Relaxed structures from a DFT study of the coincidence interface of Mo(110) with Si-terminated 3C-SiC(111)

They can include metastable forms and reference structures, such as a clean host or a free molecule. Learned potentials proposed many of the starting structures, and made any amorphous part.

A slab (C40Mo70Si40, net moment 1.9 μB), relaxed in r2SCAN with the first 32 atoms held:
150
Lattice="-2.7286 7.7175 0 -10.9142 0 0 0 0 34.2638" pbc="T T F"
Si -5.492 0.038 14.019
Si -0.035 0.038 14.019
Si -10.917 6.226 14.002
Si -5.46 6.226 14.002
Si -8.182 1.572 14.08
Si -2.725 1.572 14.08
Si -10.911 3.148 14.067
Si -5.454 3.148 14.067
Si -8.202 4.7 14.069
Si -2.745 4.7 14.069
C -7.278 0.025 14.538
C -1.821 0.025 14.538
C -10.005 4.698 14.562
C -4.548 4.698 14.562
C -12.711 6.239 14.653
C -7.254 6.239 14.653
C -10.028 1.592 14.782
C -4.57 1.592 14.782
C -7.26 3.145 14.756
C -1.803 3.145 14.756
Mo -8.581 2.447 16.626
Mo -3.124 2.447 16.626
Mo -12.339 5.031 16.573
Mo -6.881 5.031 16.573
Mo -13.046 7.61 16.609
Mo -7.589 7.61 16.609
Mo -11.343 2.441 16.675
Mo -5.886 2.441 16.675
Mo -9.587 5.02 16.682
Mo -4.13 5.02 16.682
Mo -10.358 7.602 16.674
Mo -4.901 7.602 16.674
Si -5.51 0.047 6.527
Si -0.053 0.047 6.527
Si -8.241 1.586 6.529
Si -2.784 1.586 6.529
Si -10.969 3.135 6.526
Si -5.512 3.135 6.526
Si -8.238 4.676 6.524
Si -2.781 4.676 6.525
Si -10.966 6.223 6.526
Si -5.509 6.223 6.526
C -7.317 0.046 7.123
C -1.86 0.046 7.123
C -10.051 1.593 7.124
C -4.594 1.593 7.124
C -7.323 3.13 7.12
C -1.866 3.13 7.12
C -10.048 4.679 7.12
C -4.591 4.679 7.12
C -12.775 6.22 7.119
C -7.318 6.22 7.119
Si -7.31 0.046 9.023
Si -1.853 0.046 9.023
Si -10.044 1.593 9.025
Si -4.587 1.593 9.025
Si -7.317 3.131 9.023
Si -1.86 3.131 9.023
Si -10.041 4.678 9.021
Si -4.583 4.678 9.021
Si -12.765 6.22 9.021
Si -7.308 6.22 9.021
C -9.121 0.053 9.63
C -3.664 0.053 9.63
C -6.4 1.589 9.644
C -0.943 1.589 9.644
C -9.128 3.136 9.644
C -3.671 3.136 9.644
C -11.852 4.67 9.631
C -6.395 4.67 9.63
C -9.117 6.22 9.636
C -3.66 6.22 9.636
Si -9.111 0.049 11.522
Si -3.654 0.049 11.522
Si -6.394 1.592 11.54
Si -0.937 1.592 11.54
Si -9.12 3.139 11.544
Si -3.663 3.139 11.544
Si -11.844 4.674 11.525
Si -6.386 4.674 11.525
Si -9.114 6.216 11.531
Si -3.657 6.216 11.531
C -10.913 0.051 12.136
C -5.456 0.052 12.136
C -10.933 6.218 12.107
C -5.476 6.218 12.107
C -8.212 1.604 12.168
C -2.755 1.603 12.168
C -10.936 3.123 12.164
C -5.479 3.123 12.164
C -8.185 4.674 12.156
C -2.728 4.673 12.156
Mo -6.76 1.178 18.82
Mo -1.301 1.177 18.818
Mo -10.443 3.725 18.811
Mo -7.708 3.747 18.848
Mo -4.988 3.726 18.808
Mo -2.25 3.747 18.848
Mo -11.346 6.299 18.85
Mo -9.495 1.161 18.858
Mo -4.04 1.16 18.859
Mo -8.592 6.313 18.863
Mo -5.892 6.299 18.851
Mo -3.132 6.313 18.864
Mo -3.147 2.451 21.039
Mo -11.334 2.452 21.062
Mo -8.604 2.451 21.059
Mo -5.871 2.451 21.062
Mo -12.229 5.016 21.071
Mo -9.513 5.035 21.078
Mo -6.782 5.022 21.057
Mo -4.053 5.029 21.076
Mo -13.15 7.594 21.053
Mo -10.422 7.587 21.085
Mo -7.703 7.6 21.068
Mo -4.968 7.593 21.083
Mo -9.513 1.166 23.297
Mo -6.785 1.15 23.299
Mo -4.065 1.156 23.299
Mo -1.328 1.167 23.275
Mo -7.694 3.736 23.295
Mo -4.963 3.732 23.279
Mo -2.229 3.745 23.296
Mo -10.42 3.751 23.303
Mo -11.332 6.319 23.309
Mo -8.604 6.299 23.311
Mo -5.882 6.312 23.278
Mo -3.139 6.307 23.279
Mo -5.89 2.444 25.517
Mo -11.317 2.458 25.516
Mo -8.602 2.451 25.494
Mo -3.145 2.45 25.534
Mo -9.522 5.029 25.545
Mo -6.795 5.03 25.527
Mo -4.064 5.027 25.502
Mo -13.14 7.589 25.526
Mo -10.414 7.59 25.546
Mo -4.957 7.592 25.504
Mo -12.244 5.034 25.564
Mo -7.692 7.585 25.565
Mo -9.603 1.229 27.634
Mo -4.001 1.183 27.593
Mo -6.82 1.294 27.596
Mo -10.389 3.608 27.592
Mo -7.601 3.672 27.637
Mo -2.291 3.719 27.592
Mo -1.294 1.128 27.651
Mo -4.999 3.772 27.65
Mo -5.762 6.285 27.66
Mo -3.256 6.334 27.66

A slab (C40Mo70Si40), relaxed in r2SCAN with the first 32 atoms held:
150
Lattice="-2.7286 7.7175 0 -10.9142 0 0 0 0 33.9639" pbc="T T F"
Si -5.492 0.038 15.93
Si -0.035 0.038 15.93
Si -10.917 6.226 15.913
Si -5.46 6.226 15.913
Si -8.182 1.572 15.99
Si -2.725 1.572 15.99
Si -10.911 3.148 15.977
Si -5.454 3.148 15.977
Si -8.202 4.7 15.98
Si -2.745 4.7 15.98
C -7.278 0.025 16.448
C -1.821 0.025 16.448
C -10.005 4.698 16.472
C -4.548 4.698 16.472
C -12.711 6.239 16.563
C -7.254 6.239 16.563
C -10.028 1.592 16.693
C -4.57 1.592 16.693
C -7.26 3.145 16.667
C -1.803 3.145 16.667
Mo -8.581 2.447 18.536
Mo -3.124 2.447 18.536
Mo -12.339 5.031 18.483
Mo -6.881 5.031 18.483
Mo -13.046 7.61 18.52
Mo -7.589 7.61 18.52
Mo -11.343 2.441 18.586
Mo -5.886 2.441 18.586
Mo -9.587 5.02 18.593
Mo -4.13 5.02 18.593
Mo -10.358 7.602 18.585
Mo -4.901 7.602 18.585
Mo -7.301 0.053 6.735
Mo -1.844 0.053 6.735
Mo -10.073 1.6 6.727
Mo -4.616 1.6 6.727
Mo -7.314 3.112 6.736
Mo -1.857 3.112 6.736
Mo -10.002 4.662 6.731
Mo -4.545 4.662 6.731
Mo -12.778 6.196 6.737
Mo -7.321 6.196 6.737
Si -5.519 0.043 8.442
Si -0.062 0.043 8.442
Si -8.259 1.587 8.435
Si -2.802 1.587 8.435
Si -10.988 3.144 8.439
Si -5.531 3.144 8.439
Si -10.972 6.221 8.429
Si -5.515 6.221 8.429
Si -8.243 4.677 8.452
Si -2.785 4.677 8.452
C -7.331 0.044 9.047
C -1.874 0.044 9.047
C -10.063 1.591 9.042
C -4.606 1.591 9.042
C -10.052 4.675 9.044
C -4.595 4.675 9.044
C -12.779 6.217 9.049
C -7.321 6.217 9.049
C -7.33 3.125 9.05
C -1.873 3.125 9.05
Si -7.312 0.045 10.931
Si -1.855 0.045 10.931
Si -10.046 1.593 10.934
Si -4.589 1.593 10.934
Si -7.317 3.129 10.936
Si -1.86 3.129 10.936
Si -10.04 4.676 10.934
Si -4.583 4.676 10.934
Si -12.765 6.219 10.934
Si -7.308 6.219 10.934
C -9.122 0.053 11.526
C -3.665 0.053 11.526
C -6.401 1.588 11.54
C -0.944 1.588 11.54
C -9.128 3.135 11.541
C -3.671 3.135 11.541
C -11.851 4.669 11.528
C -6.394 4.669 11.528
C -9.118 6.219 11.532
C -3.66 6.219 11.532
Si -9.112 0.049 13.434
Si -3.655 0.049 13.434
Si -11.844 4.673 13.437
Si -6.387 4.673 13.437
Si -9.115 6.215 13.443
Si -3.658 6.215 13.443
Si -6.395 1.591 13.453
Si -0.938 1.591 13.453
Si -9.121 3.138 13.456
Si -3.664 3.138 13.456
C -10.914 0.051 14.036
C -5.457 0.051 14.036
C -10.934 6.217 14.005
C -5.477 6.217 14.005
C -8.213 1.602 14.067
C -2.756 1.602 14.067
C -10.936 3.123 14.063
C -5.479 3.123 14.063
C -8.185 4.673 14.054
C -2.728 4.673 14.054
Mo -6.762 1.178 20.727
Mo -1.304 1.178 20.727
Mo -10.444 3.726 20.718
Mo -4.987 3.726 20.718
Mo -9.498 1.16 20.765
Mo -4.04 1.16 20.765
Mo -7.709 3.747 20.754
Mo -2.252 3.747 20.754
Mo -11.35 6.296 20.756
Mo -8.59 6.317 20.769
Mo -5.893 6.296 20.756
Mo -3.133 6.317 20.769
Mo -11.332 2.453 22.974
Mo -8.605 2.452 22.963
Mo -5.875 2.453 22.974
Mo -3.148 2.452 22.963
Mo -12.238 5.022 22.971
Mo -9.516 5.033 22.984
Mo -6.78 5.022 22.971
Mo -4.059 5.033 22.984
Mo -13.154 7.598 22.968
Mo -10.422 7.593 22.99
Mo -7.697 7.598 22.968
Mo -4.965 7.593 22.99
Mo -9.515 1.166 25.218
Mo -6.783 1.167 25.207
Mo -4.058 1.166 25.218
Mo -1.326 1.167 25.207
Mo -10.424 3.738 25.212
Mo -7.695 3.739 25.216
Mo -4.967 3.738 25.212
Mo -2.238 3.739 25.216
Mo -11.334 6.315 25.211
Mo -8.604 6.308 25.213
Mo -5.877 6.315 25.211
Mo -3.147 6.308 25.213
Mo -11.333 2.456 27.338
Mo -8.602 2.453 27.336
Mo -5.876 2.456 27.338
Mo -3.145 2.453 27.336
Mo -12.25 5.022 27.339
Mo -9.517 5.028 27.338
Mo -6.793 5.022 27.339
Mo -4.06 5.028 27.338
Mo -13.147 7.604 27.338
Mo -10.421 7.595 27.338
Mo -7.69 7.604 27.338
Mo -4.964 7.595 27.338

A slab (C40Mo72Si40), relaxed in r2SCAN with the first 32 atoms held:
152
Lattice="-2.7286 7.7175 0 -10.9142 0 0 0 0 34.2515" pbc="T T F"
Si -5.492 0.038 14.019
Si -0.035 0.038 14.019
Si -10.917 6.226 14.002
Si -5.46 6.226 14.002
Si -8.182 1.572 14.08
Si -2.725 1.572 14.08
Si -10.911 3.148 14.067
Si -5.454 3.148 14.067
Si -8.202 4.7 14.069
Si -2.745 4.7 14.069
C -7.278 0.025 14.538
C -1.821 0.025 14.538
C -10.005 4.698 14.562
C -4.548 4.698 14.562
C -12.711 6.239 14.653
C -7.254 6.239 14.653
C -10.028 1.592 14.782
C -4.57 1.592 14.782
C -7.26 3.145 14.756
C -1.803 3.145 14.756
Mo -8.581 2.447 16.626
Mo -3.124 2.447 16.626
Mo -12.339 5.031 16.573
Mo -6.881 5.031 16.573
Mo -13.046 7.61 16.609
Mo -7.589 7.61 16.609
Mo -11.343 2.441 16.675
Mo -5.886 2.441 16.675
Mo -9.587 5.02 16.682
Mo -4.13 5.02 16.682
Mo -10.358 7.602 16.674
Mo -4.901 7.602 16.674
Si -8.241 1.542 6.238
Si -2.784 1.542 6.238
Si -10.966 6.266 6.234
Si -5.509 6.266 6.234
Si -5.547 0.046 6.847
Si -0.09 0.046 6.847
Si -10.975 3.133 6.806
Si -5.518 3.133 6.806
Si -8.244 4.677 6.805
Si -2.787 4.677 6.805
C -7.336 0.046 7.103
C -1.878 0.046 7.103
C -10.054 1.582 7.074
C -4.597 1.582 7.074
C -7.331 3.12 7.065
C -1.874 3.12 7.065
C -10.057 4.688 7.065
C -4.6 4.688 7.065
C -12.779 6.229 7.071
C -7.322 6.229 7.071
Si -7.315 0.046 9.002
Si -1.858 0.046 9.002
Si -10.048 1.594 9.03
Si -4.59 1.594 9.03
Si -7.317 3.124 9.023
Si -1.86 3.124 9.023
Si -10.04 4.685 9.023
Si -4.583 4.685 9.023
Si -12.769 6.219 9.025
Si -7.312 6.219 9.025
C -9.122 0.052 9.615
C -3.665 0.052 9.615
C -6.407 1.588 9.643
C -0.95 1.588 9.643
C -9.126 3.132 9.634
C -3.669 3.132 9.634
C -11.85 4.673 9.62
C -6.393 4.673 9.62
C -9.123 6.221 9.635
C -3.666 6.221 9.635
Si -9.11 0.049 11.523
Si -3.653 0.049 11.523
Si -6.398 1.593 11.542
Si -0.941 1.593 11.542
Si -9.12 3.137 11.547
Si -3.663 3.137 11.547
Si -11.843 4.675 11.527
Si -6.386 4.675 11.527
Si -9.118 6.215 11.533
Si -3.661 6.215 11.533
C -10.913 0.051 12.128
C -5.456 0.051 12.128
C -8.185 4.673 12.148
C -2.728 4.673 12.148
C -10.935 6.219 12.102
C -5.478 6.219 12.102
C -8.214 1.602 12.164
C -2.757 1.602 12.164
C -10.936 3.124 12.157
C -5.479 3.124 12.157
Mo -6.76 1.178 18.817
Mo -1.303 1.178 18.817
Mo -10.441 3.726 18.807
Mo -7.705 3.748 18.848
Mo -4.984 3.726 18.807
Mo -2.248 3.748 18.848
Mo -11.347 6.299 18.848
Mo -5.89 6.299 18.848
Mo -9.497 1.161 18.859
Mo -4.04 1.161 18.859
Mo -8.59 6.315 18.86
Mo -3.133 6.315 18.86
Mo -11.33 2.452 21.066
Mo -8.603 2.452 21.051
Mo -5.873 2.452 21.066
Mo -3.146 2.452 21.051
Mo -12.235 5.019 21.061
Mo -9.513 5.032 21.074
Mo -6.778 5.019 21.061
Mo -4.056 5.032 21.074
Mo -13.152 7.599 21.057
Mo -10.42 7.591 21.081
Mo -7.695 7.599 21.057
Mo -4.963 7.591 21.081
Mo -9.513 1.166 23.301
Mo -6.782 1.166 23.29
Mo -4.056 1.166 23.301
Mo -1.325 1.166 23.29
Mo -10.421 3.737 23.294
Mo -7.692 3.738 23.299
Mo -4.963 3.737 23.294
Mo -2.235 3.738 23.299
Mo -11.332 6.316 23.292
Mo -8.6 6.305 23.294
Mo -5.875 6.316 23.292
Mo -3.143 6.305 23.294
Mo -11.331 2.452 25.535
Mo -8.601 2.452 25.535
Mo -5.873 2.452 25.535
Mo -3.144 2.452 25.535
Mo -12.242 5.021 25.537
Mo -9.513 5.026 25.537
Mo -6.785 5.021 25.537
Mo -4.055 5.026 25.537
Mo -13.148 7.6 25.537
Mo -10.42 7.595 25.538
Mo -7.69 7.6 25.537
Mo -4.963 7.595 25.538
Mo -9.513 1.163 27.66
Mo -6.782 1.165 27.661
Mo -4.056 1.163 27.66
Mo -1.325 1.165 27.661
Mo -10.422 3.737 27.66
Mo -7.689 3.741 27.66
Mo -4.965 3.737 27.66
Mo -2.232 3.741 27.66
Mo -11.329 6.313 27.664
Mo -8.603 6.309 27.663
Mo -5.872 6.313 27.664
Mo -3.146 6.309 27.663

A periodic cell (C40Mo70Si40), relaxed in r2SCAN with the first 32 atoms held:
150
Lattice="-2.7286 7.7175 0 -10.9142 0 0 0.1092 -0.5503 23.1472" pbc="T T T"
Mo -12.448 5.581 0.92
Mo -6.991 5.581 0.92
Mo -10.427 0.443 0.956
Mo -7.739 0.435 1.022
Mo -4.97 0.443 0.956
Mo -2.282 0.435 1.022
Mo -11.452 2.991 1.022
Mo -8.69 2.997 0.973
Mo -5.995 2.991 1.022
Mo -3.233 2.997 0.973
Mo -9.696 5.57 1.029
Mo -4.239 5.57 1.029
Si -10.949 0.038 21.514
Si -5.492 0.038 21.514
Si -10.917 6.226 21.497
Si -5.46 6.226 21.497
Si -8.182 1.572 21.574
Si -2.725 1.572 21.574
Si -10.911 3.148 21.561
Si -5.454 3.148 21.561
Si -8.202 4.7 21.564
Si -2.745 4.7 21.564
C -7.278 0.025 22.032
C -1.821 0.025 22.032
C -10.005 4.698 22.056
C -4.548 4.698 22.056
C -12.711 6.239 22.148
C -7.254 6.239 22.148
C -10.028 1.592 22.277
C -4.57 1.592 22.277
C -7.26 3.145 22.251
C -1.803 3.145 22.251
Mo -9.606 1.711 3.204
Mo -6.869 1.726 3.167
Mo -4.148 1.711 3.204
Mo -1.412 1.726 3.167
Mo -10.551 4.276 3.157
Mo -7.818 4.297 3.196
Mo -5.094 4.276 3.157
Mo -2.361 4.297 3.196
Mo -11.458 6.847 3.2
Mo -6.001 6.847 3.2
Mo -8.697 6.865 3.209
Mo -3.24 6.865 3.209
Mo -10.54 0.427 5.413
Mo -7.806 0.423 5.432
Mo -5.083 0.427 5.413
Mo -2.348 0.423 5.432
Mo -11.444 2.999 5.41
Mo -8.71 3.001 5.397
Mo -5.987 2.999 5.41
Mo -3.252 3.001 5.397
Mo -12.342 5.567 5.416
Mo -9.622 5.582 5.427
Mo -6.885 5.567 5.416
Mo -4.165 5.582 5.427
Mo -9.643 1.72 7.629
Mo -6.902 1.721 7.626
Mo -4.185 1.72 7.629
Mo -1.445 1.721 7.626
Mo -10.511 4.276 7.626
Mo -7.804 4.275 7.638
Mo -5.054 4.276 7.626
Mo -2.347 4.275 7.638
Mo -11.451 6.862 7.625
Mo -8.709 6.854 7.637
Mo -5.994 6.862 7.625
Mo -3.252 6.854 7.637
Mo -10.606 0.406 9.901
Mo -5.149 0.406 9.901
Mo -7.911 0.466 9.855
Mo -2.454 0.466 9.855
Mo -11.401 2.975 9.889
Mo -8.725 3.002 9.894
Mo -5.944 2.975 9.889
Mo -3.267 3.002 9.894
Mo -12.278 5.482 9.871
Mo -6.821 5.482 9.871
Mo -9.561 5.621 9.889
Mo -4.104 5.621 9.889
Mo -7.115 -0.076 12.111
Mo -1.658 -0.076 12.111
Mo -9.951 1.628 12.102
Mo -4.494 1.628 12.102
Mo -7.343 3.196 12.105
Mo -1.886 3.196 12.105
Mo -10.202 4.612 12.084
Mo -4.745 4.612 12.084
Mo -12.914 6.277 12.111
Mo -7.457 6.277 12.111
Si -10.953 0.056 14.038
Si -5.496 0.056 14.038
Si -8.225 1.586 13.998
Si -2.768 1.586 13.998
Si -10.984 3.129 14.004
Si -5.527 3.129 14.004
Si -8.266 4.687 13.996
Si -2.808 4.687 13.996
Si -10.977 6.224 13.995
Si -5.52 6.224 13.995
C -7.319 0.049 14.633
C -1.862 0.049 14.633
C -10.044 1.597 14.62
C -4.587 1.597 14.62
C -7.328 3.137 14.621
C -1.871 3.137 14.621
C -10.065 4.674 14.621
C -4.608 4.674 14.621
C -12.78 6.222 14.64
C -7.323 6.222 14.64
Si -7.313 0.046 16.523
Si -1.856 0.046 16.523
Si -10.039 1.595 16.518
Si -4.582 1.595 16.518
Si -7.317 3.134 16.515
Si -1.86 3.134 16.515
Si -10.044 4.677 16.515
Si -4.587 4.677 16.515
Si -12.765 6.217 16.525
Si -7.308 6.217 16.525
C -9.122 0.054 17.118
C -3.665 0.054 17.118
C -6.398 1.591 17.124
C -0.941 1.591 17.124
C -9.127 3.137 17.126
C -3.67 3.137 17.126
C -11.852 4.669 17.119
C -6.395 4.669 17.119
C -9.12 6.218 17.122
C -3.662 6.218 17.122
Si -9.112 0.05 19.019
Si -3.654 0.05 19.019
Si -6.393 1.593 19.034
Si -0.936 1.593 19.034
Si -9.119 3.139 19.038
Si -3.662 3.139 19.038
Si -11.843 4.673 19.022
Si -6.386 4.673 19.022
Si -9.116 6.215 19.027
Si -3.658 6.215 19.027
C -10.914 0.051 19.622
C -5.457 0.051 19.622
C -10.935 3.123 19.65
C -5.477 3.123 19.65
C -8.184 4.673 19.642
C -2.727 4.673 19.642
C -10.934 6.218 19.594
C -5.477 6.218 19.594
C -8.211 1.604 19.653
C -2.754 1.604 19.653

A slab (C40Mo72Si40, net moment 1.9 μB), relaxed in r2SCAN with the first 32 atoms held:
152
Lattice="-2.7286 7.7175 0 -10.9142 0 0 0 0 34.2515" pbc="T T F"
Si -5.492 0.038 14.019
Si -0.035 0.038 14.019
Si -10.917 6.226 14.002
Si -5.46 6.226 14.002
Si -8.182 1.572 14.08
Si -2.725 1.572 14.08
Si -10.911 3.148 14.067
Si -5.454 3.148 14.067
Si -8.202 4.7 14.069
Si -2.745 4.7 14.069
C -7.278 0.025 14.538
C -1.821 0.025 14.538
C -10.005 4.698 14.562
C -4.548 4.698 14.562
C -12.711 6.239 14.653
C -7.254 6.239 14.653
C -10.028 1.592 14.782
C -4.57 1.592 14.782
C -7.26 3.145 14.756
C -1.803 3.145 14.756
Mo -8.581 2.447 16.626
Mo -3.124 2.447 16.626
Mo -12.339 5.031 16.573
Mo -6.881 5.031 16.573
Mo -13.046 7.61 16.609
Mo -7.589 7.61 16.609
Mo -11.343 2.441 16.675
Mo -5.886 2.441 16.675
Mo -9.587 5.02 16.682
Mo -4.13 5.02 16.682
Mo -10.358 7.602 16.674
Mo -4.901 7.602 16.674
Si -5.51 0.048 6.526
Si -0.053 0.048 6.526
Si -8.241 1.587 6.529
Si -2.784 1.587 6.529
Si -10.969 3.136 6.526
Si -5.512 3.136 6.526
Si -8.238 4.676 6.525
Si -2.781 4.676 6.525
Si -10.966 6.223 6.526
Si -5.509 6.223 6.526
C -7.317 0.047 7.122
C -1.86 0.047 7.122
C -10.051 1.593 7.124
C -4.593 1.593 7.124
C -7.323 3.13 7.121
C -1.866 3.13 7.121
C -10.048 4.68 7.12
C -4.591 4.68 7.12
C -12.775 6.221 7.119
C -7.318 6.221 7.119
Si -7.31 0.046 9.023
Si -1.853 0.046 9.023
Si -10.044 1.594 9.025
Si -4.586 1.594 9.025
Si -7.317 3.132 9.023
Si -1.859 3.132 9.023
Si -10.04 4.678 9.022
Si -4.583 4.678 9.022
Si -12.765 6.22 9.021
Si -7.308 6.22 9.021
C -9.121 0.053 9.63
C -3.664 0.053 9.63
C -6.4 1.59 9.644
C -0.943 1.59 9.644
C -9.128 3.137 9.645
C -3.671 3.137 9.645
C -11.852 4.671 9.631
C -6.395 4.671 9.631
C -9.117 6.22 9.636
C -3.66 6.22 9.636
Si -9.111 0.049 11.522
Si -3.654 0.049 11.522
Si -6.394 1.592 11.54
Si -0.937 1.592 11.54
Si -9.12 3.139 11.544
Si -3.663 3.139 11.544
Si -11.844 4.674 11.525
Si -6.387 4.674 11.525
Si -9.114 6.216 11.531
Si -3.657 6.216 11.531
C -10.913 0.052 12.136
C -5.456 0.052 12.136
C -10.934 6.218 12.107
C -5.476 6.218 12.107
C -8.213 1.604 12.168
C -2.756 1.604 12.168
C -10.936 3.123 12.164
C -5.479 3.123 12.164
C -8.185 4.674 12.156
C -2.728 4.674 12.156
Mo -6.761 1.179 18.817
Mo -1.304 1.179 18.817
Mo -10.441 3.726 18.808
Mo -7.705 3.748 18.848
Mo -4.984 3.726 18.808
Mo -2.248 3.748 18.848
Mo -11.347 6.299 18.848
Mo -5.89 6.299 18.848
Mo -9.497 1.161 18.859
Mo -4.04 1.161 18.859
Mo -8.59 6.315 18.861
Mo -3.133 6.315 18.861
Mo -11.331 2.452 21.066
Mo -8.603 2.452 21.052
Mo -5.873 2.452 21.066
Mo -3.146 2.452 21.052
Mo -12.235 5.019 21.061
Mo -9.513 5.032 21.074
Mo -6.778 5.019 21.061
Mo -4.056 5.032 21.074
Mo -13.152 7.599 21.057
Mo -10.421 7.591 21.081
Mo -7.695 7.599 21.057
Mo -4.964 7.591 21.081
Mo -9.513 1.166 23.301
Mo -6.782 1.166 23.29
Mo -4.056 1.166 23.301
Mo -1.325 1.166 23.29
Mo -10.421 3.737 23.294
Mo -7.692 3.738 23.299
Mo -4.964 3.737 23.294
Mo -2.235 3.738 23.299
Mo -11.333 6.316 23.292
Mo -8.601 6.304 23.294
Mo -5.876 6.316 23.292
Mo -3.144 6.304 23.294
Mo -11.331 2.452 25.535
Mo -8.602 2.451 25.535
Mo -5.874 2.452 25.535
Mo -3.144 2.451 25.535
Mo -12.243 5.021 25.537
Mo -9.513 5.026 25.537
Mo -6.786 5.021 25.537
Mo -4.056 5.026 25.537
Mo -13.148 7.6 25.537
Mo -10.42 7.595 25.538
Mo -7.691 7.6 25.537
Mo -4.963 7.595 25.538
Mo -9.514 1.163 27.66
Mo -6.783 1.165 27.661
Mo -4.057 1.163 27.66
Mo -1.326 1.165 27.661
Mo -10.422 3.737 27.66
Mo -7.69 3.74 27.66
Mo -4.965 3.737 27.66
Mo -2.233 3.74 27.66
Mo -11.33 6.313 27.664
Mo -8.604 6.309 27.663
Mo -5.873 6.313 27.664
Mo -3.147 6.309 27.663
